Relaxed point defects in LiAlSiTe4 (I-4)

Each is one defect in a periodic cell, named by the atoms that it adds and removes. Nearby atoms may have rearranged, and its site needn't be the most stable one. Unless it was free, the lattice is the bulk crystal's, which may come from another functional.

One interstitial Si atom (Al8Li8Si9Te32, charge +3, atomic moments summing to 0.6 μB), relaxed in r2SCAN+rVV10:
57
Lattice="-12.8503 0 0 0 -12.8503 0 -6.4251 -6.4251 10.6569" pbc="T T T"
Li -6.381 -12.859 0.023
Li -0.022 -12.852 0.03
Al -9.64 -9.601 0.002
Te -1.674 -8.003 1.314
Te -4.75 -4.86 1.323
Te -4.757 -11.149 1.444
Te -11.378 -10.995 1.408
Te -7.897 -1.855 1.399
Te -1.671 -1.701 1.438
Te -8.06 -8.116 1.482
Te -11.213 -4.732 1.477
Si -6.495 -9.739 2.574
Si -12.789 -3.115 2.567
Si -12.896 -9.548 2.774
Si -6.384 -3.303 2.761
Si -3.208 -6.437 2.897
Te -11.326 -14.38 3.828
Te -7.964 -11.327 3.831
Te -4.867 -14.488 3.851
Te -14.417 -11.217 3.856
Te -11.37 -7.918 3.89
Te -7.904 -4.935 3.88
Te -14.294 -4.678 4.044
Te -4.979 -8.188 4.057
Al -6.436 -12.919 5.283
Al -12.844 -12.783 5.283
Li -9.616 -9.613 5.26
Li -9.647 -3.234 5.256
Li -16.129 -15.967 5.488
Li -15.972 -9.737 5.51
Al -12.827 -6.441 5.465
Al -6.441 -6.401 5.457
Te -8.032 -14.407 6.721
Te -14.389 -14.314 6.744
Te -4.877 -11.39 6.74
Te -11.24 -11.298 6.714
Te -8.015 -7.957 6.82
Te -14.455 -7.915 6.836
Te -11.246 -4.889 6.827
Te -4.821 -4.913 6.826
Si -16.062 -12.852 7.949
Si -9.639 -12.851 7.888
Si -9.636 -6.43 8.021
Si -16.069 -6.415 8.076
Te -11.19 -14.44 9.099
Te -8.091 -11.252 9.088
Te -8.135 -17.639 9.231
Te -17.554 -14.492 9.159
Te -14.581 -11.216 9.165
Te -11.142 -8.074 9.224
Te -14.557 -17.664 9.29
Te -17.575 -8.041 9.269
Al -9.763 -16.052 10.54
Li -12.962 -12.954 10.529
Li -19.163 -12.739 10.52
Al -9.52 -9.654 10.542
Al -16.067 -9.669 10.652

One interstitial Si atom (Al8Li8Si9Te32, charge +1, atomic moments summing to 0.4 μB), relaxed in r2SCAN+rVV10:
57
Lattice="-12.8503 0 0 0 -12.8503 0 -6.4251 -6.4251 10.6569" pbc="T T T"
Al -3.342 -9.641 0.018
Li -6.476 -6.463 0.008
Li -12.81 -6.387 0.024
Al -3.09 -3.208 0.017
Te -8.03 -1.704 1.341
Te -11.232 -11.151 1.37
Te -8.094 -8.176 1.428
Te -1.632 -8.142 1.442
Te -11.177 -4.674 1.417
Te -4.81 -4.708 1.434
Te -4.852 -11.196 1.472
Te -1.568 -1.663 1.476
Si -6.62 -9.812 2.639
Si -12.657 -3.053 2.644
Si -12.797 -9.688 2.685
Si -6.484 -3.163 2.675
Si -3.225 -6.444 2.93
Te -7.958 -4.84 3.845
Te -4.961 -14.43 3.887
Te -11.162 -14.298 3.886
Te -8.12 -11.422 3.872
Te -14.326 -11.278 3.892
Te -5.091 -8.206 3.944
Te -11.33 -8.008 3.863
Te -14.197 -4.66 3.929
Li -3.247 -16.018 5.322
Al -6.492 -12.872 5.343
Al -12.793 -12.835 5.341
Li -9.619 -9.623 5.344
Al -12.825 -6.462 5.348
Al -6.453 -6.373 5.331
Li -9.623 -16.072 5.36
Li -16.003 -9.678 5.353
Te -14.431 -14.357 6.726
Te -4.846 -11.353 6.723
Te -4.827 -4.902 6.74
Te -8.016 -14.387 6.84
Te -11.247 -11.315 6.813
Te -14.436 -7.936 6.775
Te -7.993 -7.902 6.789
Te -11.251 -4.943 6.795
Si -16.066 -12.854 7.939
Si -9.641 -12.849 8.005
Si -16.068 -6.419 7.963
Si -9.627 -6.426 8.03
Te -14.547 -11.244 9.149
Te -14.573 -17.65 9.177
Te -17.584 -14.451 9.171
Te -11.189 -14.449 9.205
Te -8.092 -11.253 9.209
Te -11.093 -8.093 9.244
Te -17.569 -8.038 9.175
Te -8.174 -17.621 9.268
Al -16.091 -16.056 10.592
Al -16.041 -9.64 10.573
Li -12.829 -6.433 10.574
Li -6.424 -6.419 10.607

Te in place of one Li atom (Al8Li7Si8Te33, charge +1), relaxed in r2SCAN+rVV10:
56
Lattice="-12.8503 0 0 0 -12.8503 0 -6.4251 -6.4251 10.6569" pbc="T T T"
Al -9.545 -9.563 0.026
Al -3.249 -9.593 0.023
Li -6.416 -0.045 0.047
Al -9.652 -3.277 0.126
Al -3.288 -3.308 0.051
Te -4.769 -11.16 1.439
Te -1.54 -8.167 1.404
Te -7.935 -8.055 1.417
Te -1.678 -1.798 1.376
Te -11.282 -4.775 1.48
Te -4.902 -4.783 1.472
Te -8.079 -1.712 1.496
Te -10.888 -10.99 1.85
Si -6.354 -9.599 2.64
Si -12.956 -3.258 2.641
Si -6.473 -3.247 2.702
Si -12.875 -9.613 2.787
Te -11.436 -14.503 3.868
Te -4.936 -14.457 3.852
Te -14.384 -11.306 3.852
Te -7.858 -11.18 3.905
Te -4.869 -8.027 3.916
Te -14.427 -4.894 3.875
Te -7.976 -4.847 3.942
Te -11.342 -8.004 3.957
Li -3.189 -16.034 5.283
Al -12.882 -12.885 5.329
Al -6.412 -12.855 5.303
Al -6.433 -6.455 5.31
Al -12.904 -6.417 5.342
Li -9.706 -3.223 5.329
Li -16.051 -9.69 5.356
Li -9.622 -9.646 5.399
Te -8.066 -14.324 6.685
Te -4.8 -4.934 6.674
Te -14.46 -14.37 6.803
Te -11.297 -11.36 6.751
Te -4.858 -11.365 6.798
Te -14.422 -7.974 6.792
Te -7.988 -7.954 6.816
Te -11.293 -4.955 6.79
Si -16.036 -6.414 7.924
Si -16.097 -12.879 8.012
Si -9.664 -12.853 7.964
Si -9.696 -6.51 7.978
Te -8.289 -17.424 8.907
Te -17.53 -8.12 9.148
Te -17.583 -14.542 9.215
Te -11.161 -14.468 9.196
Te -8.189 -11.261 9.219
Te -14.628 -11.21 9.208
Te -11.175 -8.093 9.242
Te -14.581 -17.712 9.271
Te -18.763 -18.599 10.353
Li -12.84 -12.801 10.547
Li -6.406 -12.847 10.578

Te in place of one Li atom (Al8Li7Si8Te33, charge +3), loosely relaxed in r2SCAN+rVV10:
56
Lattice="-12.8503 0 0 0 -12.8503 0 -6.4251 -6.4251 10.6569" pbc="T T T"
Li -6.428 -12.866 0.05
Al -3.161 -9.581 0.123
Al -9.701 -3.269 0.175
Te -12.833 -12.84 0.819
Te -7.96 -7.978 1.383
Te -1.545 -7.993 1.44
Te -4.86 -4.867 1.441
Te -4.801 -11.1 1.457
Te -11.335 -4.857 1.468
Te -8.05 -1.747 1.502
Te -10.852 -10.724 1.551
Te -2.005 -2.064 1.577
Si -6.409 -9.552 2.636
Si -12.745 -9.414 2.678
Si -12.996 -3.428 2.693
Si -6.438 -3.296 2.674
Te -14.236 -11.325 3.51
Te -11.477 -14.425 3.562
Te -7.899 -11.198 3.84
Te -4.939 -14.499 3.87
Te -4.907 -7.962 3.878
Te -7.966 -4.897 3.876
Te -11.337 -7.966 4.134
Te -14.416 -4.894 4.141
Li -3.155 -9.625 5.119
Al -12.842 -12.845 5.205
Li -9.642 -3.193 5.179
Al -6.405 -12.821 5.256
Al -6.444 -6.434 5.34
Li -9.563 -9.673 5.397
Li -16.13 -16.01 5.464
Al -12.871 -6.422 5.593
Te -7.995 -14.388 6.643
Te -4.777 -11.246 6.611
Te -14.408 -14.273 6.716
Te -11.26 -11.406 6.687
Te -7.926 -8.001 6.831
Te -4.945 -4.875 6.826
Te -14.592 -7.956 6.888
Te -11.131 -4.925 6.92
Si -9.623 -12.933 7.877
Si -16.043 -12.727 7.889
Si -9.589 -6.575 8.049
Si -16.161 -6.322 8.045
Te -17.533 -14.417 9.013
Te -8.152 -11.255 9.044
Te -14.508 -17.662 9.161
Te -11.049 -14.569 9.16
Te -14.639 -11.111 9.217
Te -11.227 -8.096 9.176
Te -8.025 -17.755 9.389
Te -17.701 -7.978 9.406
Al -15.852 -15.805 10.415
Li -12.817 -12.834 10.414
Li -6.418 -12.851 10.451
Al -9.836 -9.884 10.462

Te in place of one Li atom (Al8Li7Si8Te33, charge -1), relaxed in r2SCAN+rVV10:
56
Lattice="-12.8503 0 0 0 -12.8503 0 -6.4251 -6.4251 10.6569" pbc="T T T"
Li -6.463 -12.821 0.042
Li -0.026 -6.35 0.021
Al -3.214 -9.582 0.129
Li -6.444 -6.492 0.094
Al -9.671 -9.503 0.25
Te -8.154 -1.872 1.149
Te -1.476 -1.7 1.232
Te -4.744 -4.739 1.346
Te -4.866 -11.058 1.548
Te -1.679 -7.983 1.544
Te -11.187 -4.758 1.486
Te -11.384 -10.971 1.559
Te -8.085 -8.024 1.714
Si -6.484 -3.263 2.435
Si -12.84 -3.204 2.582
Si -6.462 -9.601 2.833
Si -12.923 -9.457 2.833
Te -5.086 -14.418 3.652
Te -11.384 -14.361 3.778
Te -14.34 -4.766 3.893
Te -7.888 -4.797 3.859
Te -8.035 -11.216 4.005
Te -14.447 -11.064 4.056
Te -4.914 -8.023 4.055
Te -11.415 -7.908 4.142
Li -3.271 -3.092 5.086
Li -9.708 -3.19 5.177
Al -6.641 -13.054 5.251
Al -12.931 -12.845 5.261
Al -6.363 -6.282 5.392
Li -9.651 -9.554 5.538
Al -12.897 -6.247 5.515
Li -16.108 -9.435 5.783
Te -4.602 -11.801 6.363
Te -14.372 -14.532 6.665
Te -11.294 -11.431 6.748
Te -4.809 -4.659 6.734
Te -8.109 -14.516 6.822
Te -8.049 -7.69 6.817
Te -11.243 -4.736 6.869
Te -14.514 -7.65 7.056
Si -15.95 -13.075 7.976
Si -9.724 -12.942 8.002
Si -9.653 -6.251 8.127
Si -16.076 -6.003 8.199
Te -5.013 -9.37 8.263
Te -8.163 -11.278 9.069
Te -14.511 -11.404 9.159
Te -11.151 -8.001 9.185
Te -17.568 -14.461 9.305
Te -11.199 -14.514 9.308
Te -14.479 -17.327 9.404
Te -8.132 -17.731 9.564
Te -17.622 -7.083 9.906
Al -16.276 -9.785 10.326
Al -9.588 -9.613 10.563

Te in place of one Li atom (Al8Li7Si8Te33, charge +2, atomic moments summing to 0.6 μB), loosely relaxed in r2SCAN+rVV10:
56
Lattice="-12.8503 0 0 0 -12.8503 0 -6.4251 -6.4251 10.6569" pbc="T T T"
Li -6.442 -12.862 0.067
Al -9.703 -3.257 0.177
Te -12.635 -12.914 0.802
Te -4.788 -11.098 1.415
Te -1.569 -8.09 1.382
Te -7.935 -7.982 1.362
Te -4.875 -4.803 1.433
Te -11.32 -4.84 1.483
Te -8.085 -1.714 1.522
Te -10.787 -10.755 1.592
Te -1.88 -2.006 1.6
Si -12.757 -9.487 2.631
Si -6.376 -9.548 2.611
Si -6.452 -3.255 2.681
Si -12.951 -3.422 2.777
Te -14.173 -11.425 3.495
Te -7.854 -11.181 3.842
Te -11.388 -14.628 3.901
Te -4.929 -14.482 3.876
Te -4.891 -7.961 3.876
Te -7.962 -4.878 3.882
Te -14.499 -4.948 4.027
Te -11.402 -7.983 4.085
Li -3.118 -9.692 5.047
Al -12.792 -12.878 5.258
Al -6.38 -12.799 5.27
Li -9.578 -9.653 5.334
Al -6.454 -6.445 5.33
Li -16.096 -16.03 5.431
Li -9.596 -3.301 5.38
Al -12.974 -6.449 5.515
Te -4.769 -11.227 6.632
Te -14.433 -14.26 6.742
Te -7.986 -14.327 6.674
Te -11.255 -11.343 6.696
Te -8.013 -7.954 6.797
Te -11.281 -4.94 6.847
Te -4.935 -4.888 6.805
Te -14.617 -7.998 6.872
Si -9.625 -12.862 7.893
Si -16.065 -12.732 7.918
Si -9.659 -6.474 8.007
Si -16.169 -6.351 8.021
Te -11.099 -14.473 9.14
Te -17.556 -14.416 9.055
Te -8.142 -11.225 9.105
Te -14.535 -17.682 9.155
Te -8.135 -17.637 9.16
Te -14.644 -11.124 9.238
Te -11.205 -8.053 9.216
Te -17.699 -8.014 9.371
Al -15.862 -15.821 10.43
Li -12.814 -12.785 10.447
Li -6.435 -12.85 10.514
Al -9.783 -9.797 10.527
Al -9.625 -16.034 10.632

Te in place of one Al atom (Al7Li8Si8Te33, charge +3), loosely relaxed in r2SCAN+rVV10:
56
Lattice="-12.8503 0 0 0 -12.8503 0 -6.4251 -6.4251 10.6569" pbc="T T T"
Al -3.188 -3.147 0.014
Al -3.24 -9.716 0.067
Li -6.408 -6.393 0.138
Al -9.781 -9.484 0.179
Li -0.265 -6.329 0.236
Te -11.181 -4.698 1.253
Te -8.158 -1.734 1.362
Te -1.541 -1.607 1.385
Te -11.209 -11.19 1.481
Te -4.838 -11.236 1.475
Te -8.007 -8.146 1.519
Te -4.783 -4.649 1.453
Te -1.724 -8.235 1.647
Si -12.715 -3.138 2.479
Si -6.467 -3.198 2.639
Si -6.437 -9.716 2.718
Si -12.727 -9.595 2.671
Te -11.005 -14.365 3.547
Te -14.356 -11.153 3.837
Te -7.997 -4.851 3.765
Te -14.198 -4.707 3.77
Te -5 -14.424 3.861
Te -4.938 -8.086 3.921
Te -11.25 -7.98 3.878
Te -7.962 -11.304 3.95
Al -6.487 -6.419 5.224
Al -12.765 -6.33 5.246
Li -3.219 -3.229 5.164
Te -12.842 -13.001 5.349
Li -9.572 -9.603 5.347
Li -9.587 -3.237 5.321
Al -6.477 -12.899 5.38
Li -16.047 -9.568 5.522
Te -4.924 -4.812 6.585
Te -4.647 -11.595 6.723
Te -14.38 -7.757 6.749
Te -8.035 -14.404 6.843
Te -8.013 -7.87 6.767
Te -11.265 -4.839 6.777
Te -11.204 -11.314 6.924
Te -14.526 -15.03 7.339
Si -16.152 -6.295 7.764
Si -9.645 -6.374 7.965
Si -9.594 -12.921 8.126
Si -16.167 -13.13 8.201
Te -14.759 -17.337 9.084
Te -14.534 -11.416 9.113
Te -11.132 -8.074 9.139
Te -17.513 -7.966 9.064
Te -8.15 -17.629 9.213
Te -8.125 -11.157 9.167
Te -11.138 -14.447 9.374
Te -17.849 -14.454 9.477
Al -16.022 -9.676 10.414
Li -12.828 -6.406 10.54
Li -6.385 -6.382 10.527

Te in place of one Al atom (Al7Li8Si8Te33, charge +1), relaxed in r2SCAN+rVV10:
56
Lattice="-12.8503 0 0 0 -12.8503 0 -6.4251 -6.4251 10.6569" pbc="T T T"
Li -6.413 -12.846 0.015
Al -9.651 -9.628 0.032
Li -6.427 -6.41 0.012
Li -0.046 -6.443 0.012
Al -3.199 -3.201 0.028
Te -11.263 -11.127 1.448
Te -4.797 -11.106 1.427
Te -8.044 -8.117 1.444
Te -1.671 -8.097 1.438
Te -11.184 -4.828 1.383
Te -4.792 -4.722 1.446
Te -8.033 -1.741 1.405
Te -1.564 -1.731 1.444
Si -12.88 -9.592 2.616
Si -12.801 -3.306 2.571
Si -6.433 -9.622 2.666
Si -6.415 -3.219 2.659
Te -11.119 -14.57 3.573
Te -14.534 -11.193 3.693
Te -4.924 -14.421 3.854
Te -7.937 -11.264 3.853
Te -11.381 -8.046 3.908
Te -4.93 -8.019 3.898
Te -14.319 -4.818 3.889
Te -7.916 -4.823 3.895
Te -12.817 -12.888 5.339
Al -6.434 -12.845 5.304
Li -9.587 -9.616 5.304
Al -12.853 -6.421 5.347
Al -6.425 -6.419 5.337
Li -3.273 -3.25 5.257
Li -16.074 -9.595 5.378
Li -9.615 -3.239 5.35
Te -8.062 -14.293 6.753
Te -4.832 -11.365 6.75
Te -14.424 -7.93 6.8
Te -8.02 -7.913 6.773
Te -11.268 -4.905 6.782
Te -4.825 -4.923 6.772
Te -14.616 -14.563 6.995
Te -11.174 -11.09 7.032
Si -16.074 -6.436 7.997
Si -9.632 -6.404 7.988
Si -16.153 -12.872 8.057
Si -9.578 -12.766 8.061
Te -8.127 -17.644 9.208
Te -11.126 -14.4 9.201
Te -14.58 -11.265 9.188
Te -17.579 -8.06 9.207
Te -11.12 -8.035 9.226
Te -14.595 -17.679 9.259
Te -17.644 -14.506 9.258
Te -8.051 -11.163 9.26
Al -9.645 -16.038 10.615
Al -16.069 -9.664 10.627
Li -6.417 -6.426 10.639

Te in place of one Al atom (Al7Li8Si8Te33, charge +2, atomic moments summing to 0.6 μB), relaxed in r2SCAN+rVV10:
56
Lattice="-12.8503 0 0 0 -12.8503 0 -6.4251 -6.4251 10.6569" pbc="T T T"
Al -3.162 -3.204 0.02
Al -9.703 -9.609 0.083
Li -12.915 -6.429 0.132
Li -6.453 -6.403 0.076
Te -4.816 -11.182 1.429
Te -11.162 -4.731 1.383
Te -4.798 -4.683 1.427
Te -8.063 -1.695 1.374
Te -1.576 -1.667 1.425
Te -11.255 -11.174 1.478
Te -1.689 -8.169 1.509
Te -8.05 -8.147 1.478
Si -12.829 -9.61 2.65
Si -12.812 -3.236 2.55
Si -6.425 -3.182 2.632
Si -6.438 -9.675 2.673
Te -11.134 -14.495 3.616
Te -14.483 -11.197 3.77
Te -14.3 -4.789 3.844
Te -7.931 -4.815 3.819
Te -4.943 -14.412 3.861
Te -7.946 -11.288 3.893
Te -4.923 -8.06 3.874
Te -11.339 -8.036 3.907
Li -3.224 -3.209 5.235
Al -6.453 -12.873 5.334
Li -9.58 -9.625 5.326
Al -12.833 -6.396 5.309
Al -6.418 -6.403 5.251
Li -9.614 -3.262 5.335
Te -12.846 -12.91 5.398
Li -16.089 -9.585 5.457
Te -7.989 -7.888 6.719
Te -4.844 -4.879 6.682
Te -8.093 -14.321 6.772
Te -4.781 -11.451 6.757
Te -14.415 -7.871 6.786
Te -11.274 -4.894 6.784
Te -14.531 -14.691 7.133
Te -11.216 -11.116 7.056
Si -16.098 -6.373 7.921
Si -9.611 -6.403 7.939
Si -16.151 -12.959 8.111
Si -9.585 -12.802 8.105
Te -11.08 -8.108 9.134
Te -17.572 -8.022 9.134
Te -14.641 -17.558 9.184
Te -8.137 -17.649 9.2
Te -14.582 -11.303 9.184
Te -8.035 -11.184 9.247
Te -17.708 -14.507 9.327
Te -11.127 -14.396 9.291
Li -12.84 -6.423 10.519
Al -9.66 -16.09 10.65
Al -16.057 -9.623 10.555
Li -6.403 -6.416 10.591

Te in place of one Si atom (Al8Li8Si7Te33, charge +2), relaxed in r2SCAN+rVV10:
56
Lattice="-12.8503 0 0 0 -12.8503 0 -6.4251 -6.4251 10.6569" pbc="T T T"
Al -9.628 -3.216 0.015
Al -3.219 -3.195 0.013
Li -6.392 -0.039 0.024
Li -6.457 -6.363 0.068
Te -1.859 -7.974 1.221
Te -11.072 -11.258 1.316
Te -11.231 -4.717 1.443
Te -8.035 -1.707 1.437
Te -1.6 -1.703 1.44
Te -4.815 -11.171 1.469
Te -8.041 -8.129 1.456
Te -4.793 -4.695 1.463
Te -12.916 -9.613 2.652
Si -6.432 -9.647 2.683
Si -12.842 -3.21 2.667
Si -6.425 -3.199 2.677
Te -11.299 -14.467 3.882
Te -4.93 -14.441 3.916
Te -7.941 -11.265 3.894
Te -4.913 -8.042 3.891
Te -14.351 -4.843 3.867
Te -7.918 -4.844 3.87
Te -14.481 -11.521 4.017
Te -11.203 -7.848 3.991
Al -6.441 -12.849 5.348
Al -6.408 -6.421 5.308
Li -3.246 -3.265 5.296
Li -9.592 -3.228 5.323
Al -12.748 -12.932 5.404
Li -16.09 -9.654 5.392
Li -9.619 -9.69 5.381
Al -12.86 -6.328 5.407
Te -14.506 -14.347 6.725
Te -8.035 -7.914 6.728
Te -8.042 -14.343 6.789
Te -11.304 -11.311 6.829
Te -4.872 -11.337 6.816
Te -14.403 -7.942 6.771
Te -11.231 -4.864 6.826
Te -4.835 -4.929 6.782
Si -16.089 -12.825 8.019
Si -9.64 -12.819 7.991
Si -16.07 -6.449 7.968
Si -9.627 -6.425 7.998
Te -14.55 -17.718 9.233
Te -8.121 -17.627 9.179
Te -17.585 -14.503 9.174
Te -14.562 -11.228 9.213
Te -8.142 -11.203 9.212
Te -17.561 -8.06 9.208
Te -11.134 -8.041 9.204
Te -11.191 -14.393 9.252
Al -9.751 -16.146 10.561
Al -16 -16.008 10.586
Li -6.381 -12.803 10.58
Li -6.458 -6.444 10.598

Li in place of one Te atom (Al8Li9Si8Te31, charge +1), relaxed in r2SCAN+rVV10:
56
Lattice="-12.8503 0 0 0 -12.8503 0 -6.4251 -6.4251 10.6569" pbc="T T T"
Li -0.132 -12.916 0.149
Al -3.161 -9.514 0.076
Al -10.352 -9.362 0.51
Te -7.83 -1.855 1.08
Te -4.86 -11.055 1.407
Te -1.506 -7.984 1.439
Te -11.22 -4.759 1.408
Te -4.792 -4.832 1.422
Te -8.223 -8.1 1.501
Te -1.682 -1.793 1.527
Li -9.525 -12.83 2.087
Si -12.353 -9.352 2.283
Si -6.537 -9.599 2.621
Si -12.824 -3.266 2.646
Si -6.402 -3.296 2.603
Te -13.858 -11.174 3.381
Te -11.248 -14.494 3.841
Te -4.981 -14.438 3.784
Te -7.976 -4.804 3.84
Te -8.022 -11.224 3.912
Te -5.001 -8.056 3.89
Te -14.322 -4.816 3.947
Te -11.272 -7.846 4.029
Li -15.78 -9.661 5.052
Al -12.786 -12.796 5.171
Al -6.466 -12.887 5.272
Al -6.437 -6.353 5.29
Li -3.245 -3.176 5.254
Li -9.648 -9.557 5.427
Li -9.651 -3.282 5.425
Al -12.896 -6.38 5.485
Te -4.732 -11.363 6.531
Te -14.422 -14.325 6.612
Te -11.294 -11.318 6.731
Te -8.062 -14.332 6.758
Te -8.016 -7.812 6.77
Te -4.9 -4.828 6.772
Te -14.557 -7.773 6.996
Te -11.329 -4.861 6.97
Si -16.07 -12.875 7.881
Si -9.666 -12.798 7.968
Si -9.607 -6.363 8.075
Si -16.386 -6.419 8.158
Te -17.706 -14.381 9.129
Te -14.612 -11.252 9.113
Te -8.149 -11.113 9.071
Te -11.12 -14.412 9.249
Te -17.847 -8.193 9.198
Te -11.11 -8.011 9.241
Te -8.105 -17.598 9.328
Te -15.445 -17.868 10.108
Li -12.817 -18.999 10.331
Li -6.493 -12.69 10.508
Al -16.149 -9.686 10.534
Li -12.967 -12.875 10.636
Al -9.666 -9.688 10.656

Li in place of one Te atom (Al8Li9Si8Te31, charge +3), relaxed in r2SCAN+rVV10:
56
Lattice="-12.8503 0 0 0 -12.8503 0 -6.4251 -6.4251 10.6569" pbc="T T T"
Li -6.403 -6.26 0
Al -3.317 -9.668 0.099
Al -3.166 -3.193 0.124
Li -12.724 -6.461 0.213
Te -7.842 -1.765 1.145
Te -8.131 -8.061 1.177
Te -4.928 -11.198 1.446
Te -11.126 -4.653 1.504
Te -4.759 -4.708 1.537
Te -1.563 -1.627 1.516
Te -1.753 -8.08 1.577
Li -9.702 -12.837 2.205
Si -6.559 -9.586 2.483
Si -12.77 -3.152 2.67
Si -6.427 -3.213 2.674
Si -13.378 -9.306 3.287
Te -8.123 -11.105 3.833
Te -5.061 -8.036 3.782
Te -5.023 -14.36 3.869
Te -14.305 -11.487 3.868
Te -14.268 -4.777 3.867
Te -7.994 -4.779 3.867
Te -11.266 -14.438 4.038
Te -11.361 -8.077 3.969
Al -6.569 -12.751 5.228
Li -3.195 -9.558 5.17
Al -6.445 -6.364 5.25
Li -3.292 -3.239 5.177
Al -12.809 -6.315 5.391
Li -9.566 -16.093 5.522
Al -12.733 -12.891 5.58
Li -9.659 -9.606 5.586
Te -4.905 -11.2 6.527
Te -14.425 -7.872 6.735
Te -4.848 -4.898 6.711
Te -8.002 -14.249 6.809
Te -8 -7.791 6.818
Te -14.612 -14.406 6.865
Te -11.338 -4.828 6.936
Te -11.276 -11.3 7.015
Si -16.317 -12.724 7.874
Si -16.183 -6.488 7.92
Si -9.576 -12.805 8.14
Si -9.618 -6.303 8.062
Te -17.588 -8.236 9.039
Te -17.661 -14.459 9.074
Te -14.652 -11.265 9.066
Te -11.025 -8.044 9.225
Te -8.114 -17.506 9.27
Te -11.128 -14.411 9.313
Te -8.051 -11.251 9.405
Al -15.26 -15.407 9.482
Te -15.215 -17.961 9.823
Li -6.981 -7.062 9.857
Li -12.754 -6.239 10.244
Al -16.044 -9.662 10.566

Li in place of one Te atom (Al8Li9Si8Te31, charge -1), relaxed in r2SCAN+rVV10:
56
Lattice="-12.8503 0 0 0 -12.8503 0 -6.4251 -6.4251 10.6569" pbc="T T T"
Al -9.882 -10.193 0.099
Al -3.265 -9.643 0.07
Li -12.876 -6.543 0.121
Li -6.497 -6.406 0.119
Li -12.506 -12.319 0.168
Te -8.163 -8.33 1.247
Te -1.52 -1.587 1.27
Te -4.879 -11.202 1.447
Te -11.215 -4.636 1.403
Te -4.776 -4.602 1.421
Te -8.011 -1.646 1.36
Te -1.564 -8.344 1.534
Li -10.435 -11.704 2.427
Si -12.793 -10.104 2.579
Si -6.528 -9.637 2.573
Si -12.833 -3.1 2.563
Si -6.42 -3.136 2.647
Te -11.399 -14.25 3.836
Te -11.385 -8.198 3.769
Te -4.987 -8.033 3.772
Te -7.933 -4.811 3.782
Te -14.268 -4.74 3.836
Te -4.959 -14.379 3.926
Te -8.007 -11.179 3.995
Te -14.565 -11.302 4.063
Al -12.776 -6.497 5.175
Al -6.41 -6.392 5.237
Li -9.662 -3.153 5.188
Li -16.027 -16.031 5.303
Al -6.508 -12.854 5.403
Al -13.019 -12.834 5.411
Li -3.392 -9.637 5.364
Li -9.708 -9.521 5.454
Te -14.461 -7.951 6.585
Te -11.201 -4.952 6.647
Te -4.796 -4.919 6.676
Te -8.086 -14.398 6.8
Te -11.286 -11.383 6.783
Te -7.942 -7.889 6.753
Te -14.48 -14.402 6.892
Te -4.902 -11.388 6.882
Si -15.963 -6.404 7.879
Si -9.574 -6.386 7.945
Si -9.7 -12.887 8.042
Si -16.145 -12.928 8.105
Te -14.489 -17.602 8.993
Te -11.105 -8.031 9.103
Te -8.152 -17.611 9.25
Te -14.591 -11.226 9.193
Te -11.207 -14.467 9.3
Te -8.155 -11.303 9.261
Te -17.528 -7.856 9.263
Te -17.569 -14.57 9.37
Li -12.853 -6.377 10.472
Al -16.06 -9.575 10.591
Al -9.598 -9.567 10.595

Li in place of one Te atom (Al8Li9Si8Te31, charge -3), relaxed in r2SCAN+rVV10:
56
Lattice="-12.8503 0 0 0 -12.8503 0 -6.4251 -6.4251 10.6569" pbc="T T T"
Al -3.108 -3.144 0.002
Li -12.723 -6.497 0.113
Al -9.74 -3.26 0.08
Al -9.803 -10.073 0.174
Li -12.356 -12.488 0.905
Te -1.65 -8.277 1.283
Te -8.046 -8.208 1.323
Te -4.808 -4.664 1.325
Te -4.829 -11.15 1.406
Te -7.973 -1.744 1.351
Te -1.497 -1.783 1.481
Te -11.235 -4.68 1.618
Si -13.035 -10.092 2.394
Li -10.514 -10.97 2.624
Si -6.401 -9.557 2.611
Si -6.376 -3.201 2.636
Si -12.906 -3.25 3.157
Te -11.161 -13.499 3.458
Te -11.51 -8.331 3.699
Te -14.609 -5.286 3.735
Te -4.829 -7.943 3.804
Te -4.901 -14.448 3.914
Te -7.911 -11.17 3.906
Te -7.875 -4.779 3.903
Te -14.677 -11.172 4.073
Li -10.018 -2.944 4.699
Al -12.883 -12.651 5.199
Al -12.953 -6.663 5.182
Li -15.938 -3.397 5.239
Al -6.507 -12.913 5.332
Al -6.341 -6.404 5.293
Li -9.729 -9.6 5.403
Li -3.41 -9.563 5.522
Te -11.217 -5.048 6.452
Te -14.378 -14.364 6.613
Te -8.247 -14.4 6.603
Te -7.955 -7.946 6.687
Te -4.77 -4.961 6.809
Te -4.927 -11.454 6.86
Te -11.373 -11.252 6.906
Te -14.433 -8.068 6.876
Si -9.588 -6.406 7.866
Si -16.061 -12.981 7.966
Si -9.734 -12.85 7.957
Si -15.947 -6.431 8.05
Te -14.44 -17.576 9.079
Te -11.242 -14.507 9.129
Te -8.125 -17.702 9.191
Te -14.665 -11.273 9.212
Te -11.057 -8.024 9.153
Te -17.476 -14.591 9.276
Te -8.164 -11.349 9.254
Te -17.541 -7.812 9.471
Al -9.701 -16.106 10.526
Li -12.832 -6.395 10.535
Li -12.883 -12.864 10.629
